Relaxed point defects in Ca3PbSe4 (P2/c)

Each is one defect in a periodic cell, named by the atoms that it adds and removes. Nearby atoms may have rearranged, and its site needn't be the most stable one. Unless it was free, the lattice is the bulk crystal's, which may come from another functional.

As in place of one Se atom (AsCa18Pb6Se23, charge -1), loosely relaxed in r2SCAN:
48
Lattice="2.4473 -8.5024 -6.9283 -7.3674 -8.5024 0.0007 -4.9201 8.5024 -6.9275" pbc="T T T"
Pb -6.764 -5.319 -12.115
Ca -3.084 -3.203 -12.127
Ca -3.084 1.048 -12.127
Se -5.532 -7.459 -10.363
Se -9.3 -5.354 -10.422
Se -1.947 -5.358 -10.374
Se -5.459 -3.115 -10.389
Se -1.865 -1.042 -10.448
Se -5.541 1.029 -10.379
Ca -4.307 -9.531 -8.653
Ca -0.625 -7.446 -8.671
Ca -4.314 -5.305 -8.666
Pb -0.596 -3.174 -8.7
Ca -7.994 1.055 -8.658
Ca -8.027 -7.449 -8.633
Pb -8.003 -3.188 -8.644
Ca -4.284 -1.009 -8.627
Ca -4.287 3.162 -8.633
Se -3.083 -7.458 -6.951
Se -10.458 1.041 -6.962
As -3.087 1.046 -6.956
Se -3.15 -11.627 -6.918
Se -6.729 -9.541 -6.889
Se 0.611 -9.532 -6.899
Se -6.664 -5.361 -6.939
Se 0.681 -5.372 -6.934
Se -10.537 -3.105 -6.943
Se -3.168 -3.148 -6.921
Se -6.773 -1.041 -6.903
Se -6.708 3.145 -6.936
Pb -9.325 -5.502 -5.348
Ca -5.538 -11.692 -5.2
Ca -1.848 -9.551 -5.195
Ca -5.543 -7.452 -5.199
Pb -1.849 -5.302 -5.203
Ca -5.559 -3.191 -5.193
Ca -9.207 -1.064 -5.183
Ca -1.867 -1.015 -5.227
Ca -5.497 1.05 -5.223
Se -4.312 -9.529 -3.498
Se -4.381 -5.367 -3.462
Se -0.544 -3.132 -3.471
Se -4.315 -1.035 -3.479
Se -7.964 -7.471 -3.414
Se -7.888 -3.083 -3.419
Ca -6.762 -9.547 -1.741
Ca -6.768 -5.281 -1.748
Pb -3.074 -3.17 -1.739

As in place of one Se atom (AsCa18Pb6Se23, charge +1), relaxed in r2SCAN:
48
Lattice="2.4473 -8.5024 -6.9283 -7.3674 -8.5024 0.0007 -4.9201 8.5024 -6.9275" pbc="T T T"
Pb -6.819 -5.297 -12.083
Ca -3.118 -3.135 -12.07
Ca -3.163 1.103 -12.148
Se -1.959 -5.36 -10.393
As -9.829 -4.956 -10.446
Se -5.5 -3.154 -10.379
Se -1.911 -0.933 -10.412
Se -5.59 -7.429 -10.323
Se -5.554 0.998 -10.309
Ca -4.271 -9.498 -8.727
Ca -0.6 -7.454 -8.692
Pb -8.147 -3.174 -8.729
Pb -0.668 -3.184 -8.72
Ca -8.031 1.034 -8.656
Ca -8.042 -7.431 -8.614
Ca -4.313 -5.286 -8.63
Ca -4.353 -1.082 -8.627
Ca -4.383 2.97 -8.292
Se -2.962 -11.631 -7.083
Se -6.776 -9.464 -6.968
Se -3.051 -7.451 -6.957
Se -6.733 -5.351 -6.958
Se 0.671 -5.331 -7.046
Se 0.641 -9.542 -6.93
Se -3.121 -3.147 -6.886
Se -6.772 -0.991 -6.856
Se -10.484 1.037 -6.943
Se -3.084 0.952 -6.855
Se -10.528 -3.173 -6.8
Se -6.863 3.159 -6.811
Ca -5.393 -11.495 -5.569
Ca -1.798 -9.535 -5.183
Ca -5.526 -7.415 -5.222
Pb -1.777 -5.404 -5.2
Ca -5.561 -3.183 -5.235
Ca -9.233 -1.036 -5.168
Ca -1.854 -1.041 -5.247
Pb -9.178 -5.302 -5.136
Ca -5.604 1.029 -5.122
Se -4.293 -9.476 -3.565
Se -4.357 -5.344 -3.487
Se -4.283 -1.047 -3.511
Se -7.941 -7.598 -3.438
Se 0.254 -3.642 -3.415
Se -7.891 -3.13 -3.444
Ca -6.738 -5.376 -1.791
Pb -3.059 -3.181 -1.776
Ca -6.658 -9.609 -1.705

As in place of one Se atom (AsCa18Pb6Se23, charge +3), relaxed in r2SCAN:
48
Lattice="2.4473 -8.5024 -6.9283 -7.3674 -8.5024 0.0007 -4.9201 8.5024 -6.9275" pbc="T T T"
Ca -3.174 0.911 -12.254
Pb -6.735 -5.3 -12.096
Ca -3.1 -3.177 -12.013
Se -5.53 -7.418 -10.352
Se -1.932 -5.392 -10.363
As -10.017 -3.667 -10.4
Se -1.881 -0.92 -10.394
Se -5.497 -3.154 -10.324
Se -5.483 1.054 -10.32
Ca -4.231 -9.502 -8.766
Pb -0.724 -3.196 -8.775
Ca -0.621 -7.554 -8.715
Ca -7.944 -7.436 -8.63
Ca -4.286 -5.314 -8.615
Ca -4.292 -1.043 -8.631
Ca -7.966 1.027 -8.56
Ca -4.4 3.2 -8.386
Pb -7.837 -3.179 -8.301
Se -2.992 -11.671 -7.067
Se 0.65 -5.551 -7.066
Se -6.797 -9.387 -7.045
Se -3.063 1.085 -6.978
Se 0.593 -9.652 -6.92
Se -3.065 -7.524 -6.916
Se -6.661 -5.4 -6.879
Se -3.116 -3.149 -6.903
Se -10.45 1.014 -6.91
Se -6.716 -1.044 -6.822
Se -6.818 3.132 -6.792
Se -10.518 -3.138 -6.746
Ca -5.669 -11.675 -6.112
Pb -1.84 -5.464 -5.267
Ca -1.837 -1.01 -5.283
Ca -1.797 -9.628 -5.194
Ca -5.543 -7.524 -5.206
Pb -9.192 -5.337 -5.089
Ca -5.48 -3.261 -5.143
Ca -9.21 -1.045 -5.11
Ca -5.518 1.038 -5.138
Se -4.367 -9.806 -3.503
Se -4.317 -5.525 -3.467
Se -0.151 -3.276 -3.533
Se -4.256 -1.081 -3.543
Se -7.936 -7.603 -3.438
Se -7.868 -3.163 -3.407
Ca -6.716 -5.445 -1.819
Pb -3.106 -3.216 -1.793
Ca -6.742 -9.598 -1.621

As in place of one Se atom (AsCa18Pb6Se23, charge +2, atomic moments summing to 0.5 μB), relaxed in r2SCAN:
48
Lattice="2.4473 -8.5024 -6.9283 -7.3674 -8.5024 0.0007 -4.9201 8.5024 -6.9275" pbc="T T T"
Ca -3.167 1.033 -12.195
Pb -6.793 -5.31 -12.094
Ca -3.121 -3.14 -12.067
Se -1.965 -5.363 -10.399
As -9.911 -4.849 -10.413
Se -5.518 -3.143 -10.365
Se -1.908 -0.929 -10.409
Se -5.585 -7.437 -10.339
Se -5.523 1.015 -10.312
Ca -4.273 -9.496 -8.731
Ca -0.598 -7.447 -8.691
Pb -0.666 -3.19 -8.707
Pb -8.076 -3.108 -8.66
Ca -8.042 1.051 -8.68
Ca -8.029 -7.447 -8.601
Ca -4.313 -5.285 -8.629
Ca -4.326 -1.084 -8.643
Ca -4.43 2.974 -8.261
Se -2.965 -11.621 -7.082
Se -6.783 -9.442 -6.976
Se -6.751 -5.328 -6.98
Se 0.698 -5.329 -7.005
Se 0.635 -9.556 -6.938
Se -3.047 -7.431 -6.943
Se -3.122 -3.148 -6.887
Se -6.824 -1.08 -6.935
Se -10.478 1.046 -6.933
Se -3.106 0.953 -6.865
Se -10.525 -3.164 -6.806
Se -6.883 3.144 -6.796
Ca -5.409 -11.45 -5.61
Ca -1.867 -1.025 -5.257
Ca -1.798 -9.529 -5.187
Ca -5.536 -7.404 -5.22
Pb -1.8 -5.405 -5.226
Ca -5.554 -3.211 -5.228
Ca -9.255 -1.048 -5.156
Pb -9.189 -5.301 -5.133
Ca -5.609 1.022 -5.128
Se -4.285 -9.475 -3.556
Se -4.359 -5.348 -3.491
Se -4.296 -1.043 -3.523
Se -7.944 -7.589 -3.437
Se 0.251 -3.611 -3.403
Se -7.895 -3.13 -3.447
Ca -6.741 -5.366 -1.79
Pb -3.088 -3.171 -1.785
Ca -6.658 -9.58 -1.691

As in place of one Se atom (AsCa18Pb6Se23, atomic moments summing to 0.6 μB), relaxed in r2SCAN:
48
Lattice="2.4473 -8.5024 -6.9283 -7.3674 -8.5024 0.0007 -4.9201 8.5024 -6.9275" pbc="T T T"
Ca -3.07 1.034 -12.157
Pb -6.895 -5.335 -12.064
Ca -3.089 -3.19 -12.114
Se -5.529 -7.463 -10.363
Se -1.926 -5.369 -10.392
As -9.261 -5.337 -10.409
Se -5.452 -3.13 -10.398
Se -1.862 -1.043 -10.435
Se -5.492 1.06 -10.352
Ca -4.307 -9.541 -8.66
Ca -0.622 -7.45 -8.661
Ca -4.308 -5.298 -8.663
Pb -8.067 -3.257 -8.72
Pb -0.627 -3.183 -8.669
Ca -4.314 -1.048 -8.652
Ca -7.98 1.05 -8.653
Ca -7.991 -7.466 -8.649
Ca -4.327 3.199 -8.622
Se -3.083 -7.467 -6.957
Se -10.437 1.049 -6.96
Se -3.098 1.04 -6.953
Se -3.142 -11.637 -6.92
Se -6.749 -9.537 -6.899
Se 0.627 -9.537 -6.903
Se -6.681 -5.372 -6.927
Se 0.681 -5.372 -6.946
Se -10.515 -3.134 -6.934
Se -3.148 -3.131 -6.923
Se -6.749 -1.024 -6.896
Se -6.727 3.155 -6.889
Ca -5.548 -11.674 -5.215
Ca -1.829 -9.549 -5.189
Ca -5.53 -7.454 -5.203
Pb -9.199 -5.333 -5.2
Pb -1.839 -5.32 -5.205
Ca -5.54 -3.187 -5.218
Ca -9.194 -1.052 -5.197
Ca -1.848 -1.049 -5.196
Ca -5.545 1.044 -5.192
Se -4.306 -9.516 -3.496
Se -4.373 -5.365 -3.464
Se -7.902 -3.133 -3.464
Se -4.313 -1.034 -3.495
Se -7.968 -7.468 -3.429
Se -0.544 -3.143 -3.448
Ca -6.75 -9.549 -1.738
Ca -6.754 -5.298 -1.738
Pb -3.081 -3.175 -1.732
